Relaxed structures from a DFT study of an O vacancy in amorphous In-Ga oxide (In:Ga = 1:1)

They can include metastable forms and reference structures, such as a clean host or a free molecule. Learned potentials proposed many of the starting structures, and made any amorphous part.

A periodic cell (Ga36In36O107, charge +2), relaxed in r2SCAN:
179
Lattice="13.1634 0 0 0 13.1634 0 0 0 13.1634" pbc="T T T"
O 5.526 8.965 0.018
In 8.727 6.592 0.08
In 0.67 10.147 0.334
O 11.697 10.517 0.294
O 11.903 3.095 0.438
Ga 8.405 12.138 0.528
Ga 2.042 0.369 0.613
O 7.767 4.852 0.715
O 2.482 9.155 0.666
O 6.583 12.627 0.765
O 10.487 5.451 0.935
O 10.274 8.064 0.868
O 6.012 2.73 0.962
O 1.147 12.074 1.145
O 3.789 0.731 1.153
O 7.924 10.391 1.159
O 1.191 1.881 1.301
O 9.446 2.676 1.398
O 9.979 12.785 1.41
Ga 4.32 2.417 1.633
O 3.706 4.19 1.648
Ga 5.168 5.386 1.562
In 2.593 7.265 1.614
In 4.787 12.019 1.704
Ga 5.83 8.473 1.779
Ga 10.936 3.737 1.955
O 4.629 7.092 2.023
O 7.47 7.497 1.951
Ga 11.058 6.769 2.184
In 11.498 11.385 2.192
In 7.573 3.358 2.431
In 8.915 9.149 2.412
O 1.672 5.639 2.54
O 0.154 10.14 2.54
Ga 9.649 1.044 2.585
O 5.214 10.011 2.648
O 7.815 1.225 2.655
O 3.071 11.484 2.94
O 6.298 5.044 2.999
In 0.173 1.538 3.147
O 11.187 2.128 3.135
O 12.623 7.422 3.128
Ga 1.202 11.783 3.147
Ga 2.656 4.107 3.201
O 11.635 5.044 3.163
O 12.674 12.691 3.236
Ga 7.726 6.253 3.429
O 9.765 7.442 3.412
O 4.035 2.387 3.461
O 2.375 8.31 3.498
O 8.956 4.823 3.588
Ga 0.175 5.668 3.559
O 10.369 10.294 3.651
O 1.013 3.417 3.787
Ga 0.61 8.876 3.811
O 5.393 12.59 3.805
Ga 3.29 9.913 3.868
O 7.433 9.331 4.008
Ga 6.123 10.7 4.24
O 9.596 0.206 4.334
O 1.767 0.33 4.254
In 7.136 0.545 4.474
O 6.821 2.786 4.53
In 3.79 0.532 4.62
O 3.675 4.722 4.627
O 1.567 10.443 4.753
Ga 5.087 3.496 4.903
In 10.906 8.392 4.922
Ga 10.136 5.055 5.033
O 7.443 11.689 5.126
O 7.581 6.929 5.23
O 4.608 9.906 5.203
O 12.833 1.492 5.346
In 10.825 1.558 5.282
In 9.489 11.473 5.322
O 0.732 5.607 5.36
O 12.894 8.643 5.542
O 11.305 3.707 5.651
Ga 7.885 8.729 5.67
In 0.347 3.473 5.829
O 11.019 6.5 5.833
O 4.589 1.996 5.926
Ga 1.167 0.462 6.102
In 2.775 5.854 6.117
O 9.533 9.445 6.179
O 7.246 0.884 6.549
O 5.984 4.487 6.485
O 8.87 4.73 6.479
In 7.552 2.967 6.595
O 4.481 6.94 6.601
Ga 4.855 8.69 6.588
In 0.589 10.248 6.619
O 0.079 12.258 6.616
Ga 7.366 5.798 6.678
O 2.989 13.007 6.723
O 9.562 2.185 6.889
O 10.312 12.66 6.944
O 1.495 2.137 6.992
In 12.805 6.589 6.984
O 6.652 9.118 6.954
O 1.647 7.021 7.536
In 3.507 2.081 7.648
O 3.127 4.385 7.655
In 10.89 3.667 7.769
O 12.942 4.367 7.776
Ga 6.447 0.256 8.047
Ga 9.532 0.76 8.074
O 4.254 9.533 8.118
O 12.014 10.181 8.148
In 3.394 11.482 8.124
O 5.627 11.797 8.205
In 11.998 12.323 8.247
In 4.899 5.45 8.287
O 6.838 6.329 8.344
O 1.563 10.352 8.427
Ga 6.589 10.213 8.501
O 5.299 1.527 8.734
O 7.485 3.314 8.727
O 12.261 7.426 8.802
O 11.055 1.649 8.9
O 8.265 10.742 8.949
In 10.099 9.805 8.953
O 8.03 0.524 9.094
In 1.238 3.611 9.146
O 9.397 7.845 9.071
O 10.317 5.01 9.213
Ga 2.092 6.792 9.287
O 2.64 2.128 9.538
O 0.159 0.06 9.61
Ga 10.788 6.771 9.631
O 3.945 6.932 9.632
Ga 6.022 2.829 9.787
Ga 4.44 8.683 9.782
In 0.1 9.376 9.764
O 10.501 11.948 9.757
O 6.288 8.923 9.874
In 7.628 7.303 10.038
O 3.182 12.315 10.043
O 4.936 4.279 10.068
In 8.749 3.966 10.174
O 1.895 5.238 10.246
Ga 12.213 1.376 10.377
O 1.278 7.87 10.537
In 8.364 12.257 10.525
Ga 1.431 12.387 10.687
O 13.134 2.901 10.781
O 11.311 9.42 10.871
O 3.764 9.83 10.96
O 6.395 11.515 11.147
Ga 3.211 1.664 11.197
O 7.847 5.527 11.226
O 0.46 10.952 11.349
Ga 4.609 12.051 11.29
O 6.963 2.869 11.426
O 4.841 0.812 11.49
O 10.138 3.305 11.48
O 10.832 6.716 11.513
In 3.577 5.045 11.598
In 11.297 11.514 11.684
O 11.546 0.482 11.859
O 1.852 0.567 11.935
O 8.175 8.102 11.93
Ga 0.961 6.844 12.089
O 9.084 11.151 12.124
In 11.387 4.782 12.233
O 8.466 0.542 12.347
O 2.857 3.15 12.26
In 7.21 9.872 12.284
Ga 6.767 4.447 12.408
O 0.195 5.217 12.529
Ga 11.295 8.405 12.47
In 6.484 1.193 12.781
In 10.187 1.719 12.819
In 0.787 3.172 12.82
O 5.257 5.351 12.846
O 2.635 6.542 12.78
Ga 3.852 9.649 12.756
O 13.073 8.135 12.953
O 3.976 11.502 12.965

A periodic cell (Ga36In36O107, charge +2), relaxed in HSE06:
179
Lattice="13.1634 0 0 0 13.1634 0 0 0 13.1634" pbc="T T T"
O 5.534 8.966 0.021
In 8.7 6.628 0.115
In 0.666 10.143 0.34
O 11.728 10.575 0.316
O 11.877 3.111 0.411
Ga 8.398 12.155 0.534
Ga 2.036 0.379 0.609
O 2.473 9.134 0.626
O 7.761 4.87 0.675
O 10.278 8.066 0.845
O 6.588 12.662 0.799
O 10.462 5.47 0.926
O 6.027 2.696 1.012
O 1.197 12.055 1.136
O 3.774 0.734 1.176
O 7.94 10.395 1.15
O 1.144 1.87 1.272
O 9.447 2.68 1.398
O 9.96 12.788 1.427
Ga 5.174 5.373 1.557
In 2.612 7.276 1.615
Ga 4.35 2.39 1.697
O 3.731 4.16 1.682
In 4.784 12.027 1.709
Ga 5.837 8.483 1.781
Ga 10.94 3.744 1.943
O 4.644 7.087 2.006
O 7.482 7.512 1.956
Ga 11.064 6.77 2.183
In 11.499 11.409 2.2
In 7.584 3.367 2.433
In 8.923 9.174 2.419
O 0.162 10.158 2.547
Ga 9.666 1.047 2.594
O 1.705 5.659 2.567
O 5.247 10.037 2.626
O 7.852 1.268 2.731
O 6.335 5.053 2.968
O 3.083 11.479 2.958
In 0.185 1.544 3.146
O 11.2 2.149 3.121
O 11.683 5.055 3.093
O 12.633 7.433 3.126
Ga 1.214 11.788 3.119
Ga 2.665 4.12 3.216
O 12.7 12.711 3.193
Ga 7.738 6.261 3.426
O 9.783 7.474 3.397
O 4.04 2.36 3.508
O 2.37 8.332 3.479
O 8.981 4.848 3.598
Ga 0.189 5.691 3.554
O 10.37 10.316 3.633
O 1.036 3.402 3.785
Ga 0.608 8.891 3.81
O 5.384 12.606 3.822
Ga 3.268 9.924 3.903
O 7.435 9.343 3.996
Ga 6.128 10.712 4.22
O 9.669 0.208 4.342
O 1.763 0.32 4.255
In 7.11 0.564 4.496
O 6.805 2.8 4.562
In 3.774 0.504 4.653
O 3.677 4.698 4.655
O 1.567 10.437 4.772
Ga 5.066 3.454 4.945
In 10.905 8.399 4.918
Ga 10.096 5.064 5.097
O 7.461 11.711 5.077
In 10.83 1.62 5.25
O 7.566 6.939 5.218
O 4.624 9.892 5.181
O 12.826 1.502 5.344
In 9.495 11.486 5.309
O 0.738 5.59 5.359
O 12.879 8.668 5.533
O 11.307 3.734 5.674
Ga 7.881 8.739 5.652
In 0.372 3.46 5.819
O 11.024 6.51 5.821
O 4.594 1.947 5.959
Ga 1.159 0.443 6.094
In 2.786 5.84 6.133
O 9.526 9.451 6.128
O 5.958 4.473 6.515
O 8.808 4.743 6.468
O 7.269 0.894 6.569
In 7.555 2.978 6.607
O 4.475 6.949 6.595
Ga 4.859 8.697 6.583
In 0.575 10.258 6.623
O 0.054 12.259 6.63
Ga 7.307 5.807 6.657
O 2.972 12.953 6.705
O 1.53 2.114 6.942
O 9.582 2.193 6.884
O 6.653 9.14 6.936
In 12.807 6.577 6.965
O 10.275 12.603 6.982
O 1.638 6.982 7.531
In 3.505 2.107 7.657
O 3.146 4.379 7.66
In 10.97 3.587 7.808
O 12.981 4.314 7.779
Ga 9.506 0.749 8.038
Ga 6.442 0.271 8.06
O 4.239 9.545 8.096
In 3.389 11.478 8.125
O 12.01 10.171 8.182
O 5.641 11.802 8.208
In 4.89 5.464 8.307
O 6.821 6.341 8.333
In 11.972 12.305 8.257
O 1.557 10.34 8.416
Ga 6.611 10.224 8.488
O 5.294 1.537 8.748
O 7.488 3.294 8.736
O 12.258 7.397 8.769
O 11.057 1.614 8.892
In 10.114 9.804 9.021
O 8.28 10.721 8.981
O 8.035 0.503 9.095
O 9.406 7.849 9.09
In 1.242 3.608 9.185
O 10.32 4.988 9.152
Ga 2.081 6.793 9.285
O 2.632 2.121 9.533
O 0.143 0.02 9.622
Ga 10.791 6.743 9.589
O 3.927 6.958 9.603
Ga 6.019 2.843 9.793
Ga 4.441 8.699 9.757
O 6.283 8.92 9.83
In 0.112 9.392 9.776
O 10.51 11.927 9.793
In 7.624 7.322 10.02
O 3.187 12.294 10.044
In 8.752 3.998 10.139
O 4.929 4.29 10.075
O 1.916 5.235 10.239
Ga 12.209 1.341 10.379
O 1.241 7.849 10.529
In 8.364 12.252 10.53
Ga 1.436 12.366 10.688
O 13.132 2.863 10.769
O 11.322 9.42 10.894
O 3.783 9.822 10.962
Ga 3.201 1.654 11.195
O 7.822 5.536 11.166
O 6.406 11.509 11.171
Ga 4.617 12.046 11.297
O 6.933 2.877 11.437
O 0.476 10.934 11.353
O 4.829 0.806 11.506
O 10.114 3.337 11.464
O 10.841 6.698 11.471
In 3.558 5.024 11.617
In 11.286 11.519 11.713
O 1.861 0.544 11.93
O 11.507 0.494 11.862
O 8.142 8.093 11.93
Ga 0.951 6.837 12.096
O 9.079 11.171 12.134
O 2.812 3.145 12.235
In 11.357 4.796 12.249
In 7.221 9.878 12.307
O 8.449 0.557 12.351
Ga 6.77 4.483 12.363
Ga 11.294 8.349 12.44
O 0.173 5.203 12.483
In 6.473 1.204 12.786
In 10.152 1.751 12.794
In 0.754 3.167 12.804
O 5.238 5.319 12.847
O 2.61 6.509 12.798
Ga 3.863 9.649 12.755
O 13.062 8.127 12.955
O 4.008 11.493 12.973

A periodic cell (Ga36In36O107, charge +2), relaxed in r2SCAN:
179
Lattice="13.1634 0 0 0 13.1634 0 0 0 13.1634" pbc="T T T"
In 8.732 6.677 0.024
O 11.818 3.085 0.324
O 11.765 10.704 0.421
Ga 8.556 12.167 0.449
In 0.683 10.239 0.453
Ga 2.204 0.487 0.619
O 7.714 4.988 0.623
O 2.571 9.296 0.743
O 6.203 2.725 0.892
O 10.415 5.467 0.869
O 10.29 8.091 0.921
O 6.807 12.751 0.873
O 10.072 0.093 1.032
O 1.163 1.885 1.217
O 1.69 12.014 1.163
O 9.373 2.745 1.288
O 3.885 0.783 1.521
Ga 5.216 5.437 1.647
In 2.641 7.465 1.711
Ga 5.906 8.541 1.694
In 4.958 12.043 1.711
Ga 10.897 3.784 1.838
O 3.873 4.015 1.929
O 7.559 7.673 1.932
O 9.06 11.076 1.863
Ga 4.75 2.356 1.957
O 4.679 7.184 2.025
Ga 11.017 6.711 2.187
In 7.665 3.54 2.345
In 11.166 11.605 2.289
Ga 9.717 1.174 2.486
O 1.642 5.819 2.539
In 9.064 9.18 2.483
O 5.746 10.213 2.474
O 0.354 10.255 2.755
O 12.77 12.789 2.775
In 0.134 1.604 3.046
O 11.702 5.056 2.996
O 6.452 5.197 2.993
Ga 1.27 11.921 2.99
O 11.204 2.273 3.06
Ga 2.515 4.305 3.137
O 12.547 7.431 3.19
O 8.224 1.764 3.36
Ga 7.906 6.378 3.442
O 9.736 7.376 3.45
O 3.093 11.409 3.466
O 5.655 2.446 3.581
Ga 0.142 5.677 3.601
O 0.953 3.489 3.716
O 8.998 4.826 3.701
O 2.331 8.397 3.705
Ga 0.516 8.784 3.787
O 5.49 12.566 3.808
O 10.656 10.12 3.871
O 10.149 13.005 3.881
O 1.696 0.324 4.204
O 7.795 9.521 4.183
Ga 6.348 10.742 4.228
Ga 3.242 9.861 4.444
In 7.083 0.662 4.598
O 3.562 4.712 4.587
In 3.709 0.044 4.735
Ga 4.869 3.426 4.943
In 10.956 8.333 5.016
In 10.724 1.533 5.093
O 4.985 9.659 5.062
O 12.758 1.492 5.223
O 7.52 7.013 5.195
In 9.571 11.423 5.231
O 7.538 11.871 5.235
Ga 9.957 4.987 5.321
O 0.731 5.562 5.393
O 3.81 2.026 5.493
O 12.999 8.68 5.553
In 0.244 3.441 5.811
Ga 7.993 8.716 5.808
O 11.116 3.592 5.908
O 11.051 6.428 5.879
Ga 1.05 0.465 6.047
O 8.944 1.525 6.109
O 6.001 4.238 6.143
O 2.533 10.171 6.105
In 2.879 5.786 6.241
O 6.334 1.281 6.419
O 4.675 6.804 6.426
O 9.63 9.4 6.388
Ga 6.951 5.826 6.488
O 0.085 12.158 6.527
O 8.585 4.836 6.569
Ga 4.978 8.564 6.59
In 0.604 10.148 6.845
O 2.94 12.983 6.751
O 10.271 12.518 6.93
O 1.335 2.099 7.035
In 7.582 2.986 6.954
In 12.845 6.512 7.059
O 6.746 9.008 7.077
In 3.441 1.868 7.549
O 1.706 6.891 7.63
O 3.286 4.242 7.693
Ga 9.485 0.843 7.828
O 12.999 4.383 7.796
Ga 6.293 0.175 7.895
O 5.55 11.674 7.906
In 3.332 11.24 7.963
In 11.074 3.553 8.11
O 4.354 9.354 8.16
O 12.03 10.165 8.196
In 11.973 12.332 8.183
O 6.641 6.319 8.252
O 9.203 2.685 8.416
Ga 6.492 10.192 8.517
O 11.378 1.348 8.566
O 7.945 0.309 8.745
In 4.984 5.103 8.653
In 10.037 9.801 8.689
O 1.503 10.377 8.731
O 5.111 1.292 8.786
O 6.713 3.591 8.802
O 12.278 7.455 8.814
O 9.406 7.833 9.024
In 1.308 3.551 9.09
O 8.176 10.567 9.108
O 10.4 5.041 9.413
Ga 2.078 6.7 9.411
O 2.579 1.994 9.485
O 0.264 13.022 9.587
O 3.95 6.775 9.727
Ga 10.796 6.823 9.67
Ga 4.399 8.545 9.841
O 10.491 11.835 9.781
In 7.625 7.233 9.898
In 0.073 9.325 9.896
O 3.285 12.2 9.933
Ga 5.717 2.527 10.011
In 8.553 3.87 10.018
O 6.246 8.875 9.961
Ga 12.357 1.227 10.235
O 1.876 5.121 10.294
O 4.643 3.982 10.422
In 8.441 12.264 10.401
O 13.092 2.843 10.646
O 1.211 7.754 10.64
Ga 1.563 12.204 10.62
O 6.331 11.635 10.879
O 11.364 9.421 10.987
O 3.608 9.638 10.988
O 7.679 5.475 11.058
Ga 3.122 1.752 11.184
Ga 4.64 12.257 11.189
O 6.99 2.849 11.396
O 9.976 3.292 11.417
O 4.871 1.024 11.466
O 0.529 10.92 11.484
O 10.802 6.801 11.567
O 11.603 0.461 11.718
In 11.444 11.497 11.669
In 3.428 5.017 11.803
O 8.131 8.062 11.824
In 7.072 9.826 11.789
O 2.034 0.421 11.926
O 8.5 0.499 12.055
In 11.233 4.775 12.068
Ga 0.871 6.84 12.239
O 8.815 11.014 12.157
O 2.674 3.117 12.332
Ga 6.699 4.462 12.353
O 0.046 5.211 12.468
Ga 11.329 8.414 12.549
In 6.635 1.197 12.718
In 10.214 1.689 12.695
In 0.626 3.157 12.741
Ga 3.889 9.767 12.742
O 4.21 11.612 12.911
O 5.173 5.293 12.956
O 2.528 6.516 12.965
O 13.087 8.178 13.138
O 5.599 9.082 13.115

A periodic cell (Ga36In36O107, charge +2), relaxed in HSE06:
179
Lattice="13.1634 0 0 0 13.1634 0 0 0 13.1634" pbc="T T T"
In 8.729 6.722 0.07
O 11.816 3.097 0.321
O 11.789 10.766 0.43
Ga 8.551 12.176 0.444
In 0.68 10.239 0.462
Ga 2.198 0.481 0.622
O 7.742 4.997 0.551
O 2.558 9.273 0.727
O 6.224 2.707 0.923
O 10.424 5.488 0.893
O 10.294 8.1 0.923
O 6.815 12.788 0.87
O 10.042 0.12 1.037
O 1.14 1.869 1.201
O 1.702 12.008 1.177
O 9.393 2.763 1.296
O 3.888 0.788 1.498
Ga 5.211 5.427 1.641
In 2.648 7.46 1.711
Ga 5.905 8.545 1.695
In 4.989 12.071 1.672
Ga 10.922 3.796 1.842
O 9.079 11.078 1.844
O 7.569 7.688 1.938
Ga 4.76 2.348 1.965
O 3.889 4.009 1.957
O 4.684 7.179 2.015
Ga 11.025 6.725 2.209
In 7.698 3.566 2.302
In 11.162 11.631 2.284
Ga 9.71 1.193 2.494
In 9.069 9.205 2.505
O 5.716 10.227 2.45
O 1.672 5.824 2.576
O 0.328 10.262 2.731
O 12.767 12.801 2.783
O 6.49 5.198 2.94
O 11.22 2.283 3.048
O 11.723 5.062 2.999
Ga 1.248 11.919 2.992
In 0.147 1.605 3.051
Ga 2.529 4.304 3.162
O 12.565 7.427 3.177
O 8.234 1.812 3.39
Ga 7.914 6.393 3.446
O 9.753 7.412 3.459
O 5.625 2.405 3.603
Ga 0.155 5.69 3.612
O 3.012 11.404 3.553
O 0.972 3.474 3.721
O 9.02 4.865 3.699
O 2.309 8.413 3.685
Ga 0.5 8.802 3.766
O 5.427 12.566 3.784
O 10.627 10.158 3.885
O 10.169 13.043 3.884
O 1.678 0.353 4.218
O 7.739 9.492 4.158
Ga 6.321 10.743 4.197
In 6.998 0.688 4.522
Ga 3.21 9.845 4.479
O 3.554 4.654 4.634
In 3.666 0.009 4.759
Ga 4.876 3.39 4.985
In 10.95 8.374 5.037
In 10.734 1.599 5.061
O 4.965 9.682 5.058
O 7.541 11.903 5.101
O 12.751 1.508 5.233
O 7.538 6.998 5.203
In 9.563 11.481 5.224
Ga 9.985 5.021 5.311
O 0.727 5.543 5.404
O 12.978 8.751 5.517
O 3.878 1.962 5.555
In 0.264 3.436 5.812
Ga 7.964 8.722 5.789
O 11.144 3.633 5.898
O 11.072 6.461 5.873
Ga 1.029 0.467 6.055
O 6.071 4.22 6.097
O 9.047 1.533 6.161
O 2.53 10.114 6.155
In 2.885 5.773 6.264
O 6.438 1.265 6.415
O 4.618 6.849 6.393
O 9.596 9.4 6.366
Ga 7.009 5.792 6.492
O 0.067 12.162 6.548
O 8.635 4.819 6.572
Ga 4.961 8.586 6.588
O 2.906 12.957 6.765
In 0.593 10.157 6.852
O 1.347 2.098 7.027
In 7.63 2.968 6.954
O 10.211 12.404 7.012
In 12.835 6.461 7.084
O 6.729 9.031 7.06
In 3.429 1.849 7.573
O 1.681 6.84 7.641
O 3.339 4.24 7.689
O 12.993 4.343 7.811
Ga 6.315 0.185 7.9
Ga 9.507 0.812 7.852
O 5.551 11.696 7.893
In 3.317 11.232 7.977
In 11.049 3.553 8.082
O 6.635 6.331 8.217
O 4.38 9.385 8.174
O 12.015 10.144 8.203
In 11.961 12.302 8.203
O 9.214 2.674 8.451
Ga 6.473 10.206 8.512
O 11.37 1.316 8.561
In 10.004 9.828 8.618
In 5 5.115 8.664
O 1.479 10.365 8.738
O 7.957 0.305 8.77
O 5.128 1.31 8.775
O 6.727 3.599 8.776
O 12.273 7.431 8.81
O 9.414 7.863 9.04
In 1.292 3.538 9.119
O 8.164 10.572 9.091
O 10.38 5.05 9.367
Ga 2.08 6.688 9.416
O 2.59 2.008 9.496
O 0.242 12.994 9.607
O 3.947 6.789 9.693
Ga 10.788 6.822 9.664
Ga 4.409 8.546 9.838
O 10.49 11.81 9.815
In 7.632 7.245 9.87
O 6.254 8.864 9.95
In 0.063 9.305 9.899
O 3.28 12.183 9.94
Ga 5.734 2.554 9.985
In 8.569 3.879 10.013
Ga 12.34 1.209 10.232
O 1.903 5.103 10.288
O 4.672 4.006 10.431
In 8.438 12.242 10.411
O 13.103 2.806 10.648
O 1.191 7.728 10.637
Ga 1.561 12.193 10.628
O 6.315 11.601 10.856
O 7.626 5.473 10.963
O 11.402 9.416 11.024
O 3.611 9.61 10.999
Ga 3.131 1.733 11.191
Ga 4.645 12.249 11.187
O 6.982 2.864 11.388
O 9.972 3.325 11.438
O 4.876 1.009 11.467
O 0.541 10.911 11.496
O 10.801 6.788 11.559
O 11.578 0.465 11.715
In 11.485 11.494 11.666
In 3.421 4.989 11.816
O 8.099 8.032 11.826
In 7.057 9.803 11.781
O 2.047 0.405 11.929
O 8.493 0.503 12.049
In 11.221 4.791 12.113
Ga 0.873 6.83 12.247
O 8.753 11.009 12.167
O 2.661 3.102 12.324
Ga 6.697 4.511 12.291
O 0.047 5.195 12.442
Ga 11.341 8.38 12.546
In 6.642 1.225 12.704
In 10.203 1.698 12.688
In 0.615 3.145 12.731
Ga 3.887 9.759 12.746
O 4.224 11.598 12.908
O 5.166 5.271 12.958
O 2.519 6.485 12.978
O 5.597 9.077 13.118
O 13.089 8.162 13.151

A periodic cell (Ga36In36O107, charge +2), relaxed in r2SCAN:
179
Lattice="13.1634 0 0 0 13.1634 0 0 0 13.1634" pbc="T T T"
In 8.643 6.712 0.185
O 11.842 3.117 0.472
In 0.646 10.082 0.46
O 11.762 10.661 0.504
Ga 8.486 12.203 0.538
Ga 2.054 0.431 0.577
O 7.427 5.06 0.613
O 6.673 12.637 0.747
O 2.526 9.1 0.799
O 10.281 5.475 0.917
O 10.281 8.091 0.918
O 1.509 11.955 1.048
O 10.086 0.086 1.123
O 6.08 2.646 1.096
O 3.783 0.746 1.222
O 1.224 1.943 1.317
Ga 5.532 5.46 1.345
In 2.762 7.133 1.441
Ga 4.3 2.536 1.516
O 9.328 2.772 1.477
O 3.916 4.41 1.582
Ga 5.908 8.584 1.681
In 4.841 12.026 1.718
O 4.779 7.143 1.861
O 7.561 7.722 1.893
Ga 10.836 3.748 1.957
O 9.045 11.124 1.953
Ga 11.019 6.702 2.188
In 11.203 11.632 2.316
O 1.682 5.75 2.502
In 9.017 9.202 2.498
O 5.795 10.243 2.49
Ga 9.737 1.145 2.609
In 7.525 3.362 2.617
O 0.401 10.145 2.783
Ga 1.325 11.818 2.91
O 12.841 12.774 2.91
O 7.983 1.295 3.016
O 11.681 5.043 2.978
O 6.494 5.245 2.994
Ga 2.738 4.24 3.115
O 3.113 11.171 3.126
In 0.214 1.649 3.161
O 11.242 2.219 3.194
O 12.528 7.375 3.208
O 3.776 2.571 3.303
O 9.673 7.336 3.416
Ga 0.183 5.469 3.556
Ga 7.938 6.301 3.567
O 1.03 3.604 3.846
O 9.005 4.727 3.817
Ga 0.506 8.687 3.829
O 5.36 12.689 3.806
O 10.623 10.107 3.889
O 10.264 13.025 4.025
O 1.845 0.139 4.175
O 2.316 8.293 4.172
O 7.706 9.373 4.218
Ga 6.339 10.685 4.238
In 3.8 0.751 4.45
O 6.415 2.864 4.489
Ga 3.21 9.985 4.487
In 7.082 0.576 4.644
O 3.574 5.019 4.575
Ga 4.807 3.688 4.993
In 10.878 8.29 4.96
O 4.929 9.727 5.144
O 7.565 11.777 5.191
In 10.973 1.476 5.277
O 13.123 1.562 5.337
O 0.686 5.748 5.335
In 9.628 11.435 5.273
Ga 9.986 4.873 5.401
O 7.588 6.943 5.368
In 2.601 6.642 5.583
O 12.89 8.699 5.595
O 3.801 2.315 5.801
Ga 1.08 0.16 5.933
O 11.184 3.534 5.911
O 10.907 6.437 5.9
Ga 7.945 8.708 5.891
O 8.889 1.603 6.014
In 0.821 3.621 6.14
O 2.385 10.538 6.052
O 9.608 9.409 6.414
O 6.229 1.06 6.463
In 7.301 2.946 6.512
O 5.728 4.49 6.518
O 4.378 6.984 6.534
O 13.07 12.118 6.584
O 8.601 4.65 6.662
Ga 4.983 8.68 6.703
Ga 7.155 5.791 6.751
O 2.682 0.089 6.936
In 0.509 10.146 6.897
O 10.394 12.794 6.904
In 12.72 6.708 6.997
O 6.731 9.089 7.19
O 2.63 4.065 7.524
O 1.558 7.294 7.489
Ga 9.226 0.865 7.706
In 3.408 1.944 7.776
O 0.164 2.329 7.806
O 13.066 4.87 7.871
In 3.336 11.376 7.858
Ga 6.204 0.164 8.028
In 11.495 3.471 8.015
O 5.521 11.644 7.959
In 4.495 5.385 8.087
O 4.141 9.427 8.153
O 6.446 6.344 8.313
O 11.91 10.274 8.273
In 11.895 12.414 8.366
O 7.353 3.078 8.637
O 7.9 0.169 8.747
O 10.137 2.076 8.736
O 11.877 7.673 8.703
In 10.017 9.456 8.657
Ga 6.546 10.271 8.721
O 1.421 10.441 8.798
O 5.103 1.355 8.915
O 9.204 7.567 8.985
Ga 1.9 6.731 9.203
O 8.302 10.474 9.242
In 1.139 3.553 9.251
O 10.579 4.827 9.368
O 2.502 2.008 9.616
Ga 10.663 6.632 9.633
O 3.754 6.842 9.556
Ga 5.903 2.802 9.726
O 0.283 12.963 9.663
O 4.682 4.159 9.804
Ga 4.249 8.597 9.803
In 8.922 3.592 9.872
In 12.982 9.264 9.9
O 3.282 12.142 9.933
In 7.441 7.105 9.969
O 6.119 8.85 9.983
O 10.534 12.147 9.974
O 1.809 5.202 10.244
Ga 1.541 11.678 10.268
O 0.953 7.675 10.456
In 8.484 12.278 10.485
O 6.285 11.502 10.735
O 7.93 5.275 10.845
O 0.027 2.793 10.992
O 11.139 9.441 11.005
O 3.372 9.523 11.037
Ga 0.06 0.973 11.057
Ga 4.618 12.153 11.245
Ga 3.166 1.671 11.251
O 6.762 2.829 11.38
In 3.55 5.035 11.466
O 10.818 6.716 11.508
O 0.441 10.767 11.453
O 4.766 0.822 11.625
O 9.878 3.28 11.653
O 8.012 7.943 11.845
In 7.075 9.788 11.809
In 11.408 11.486 11.783
O 1.763 0.556 11.907
O 11.873 0.371 12.121
Ga 6.821 4.53 12.111
Ga 0.845 6.806 12.086
O 8.492 0.535 12.155
In 11.202 4.738 12.214
O 8.758 11.021 12.244
O 2.874 3.163 12.342
O 5.266 5.413 12.543
Ga 11.249 8.324 12.492
O 0.013 5.251 12.584
O 2.548 6.484 12.665
In 6.551 1.232 12.776
In 10.319 1.635 12.799
Ga 3.809 9.66 12.769
O 4.096 11.486 12.915
In 0.772 3.341 12.95
O 13.035 8.132 13.006
O 5.567 9.1 13.102
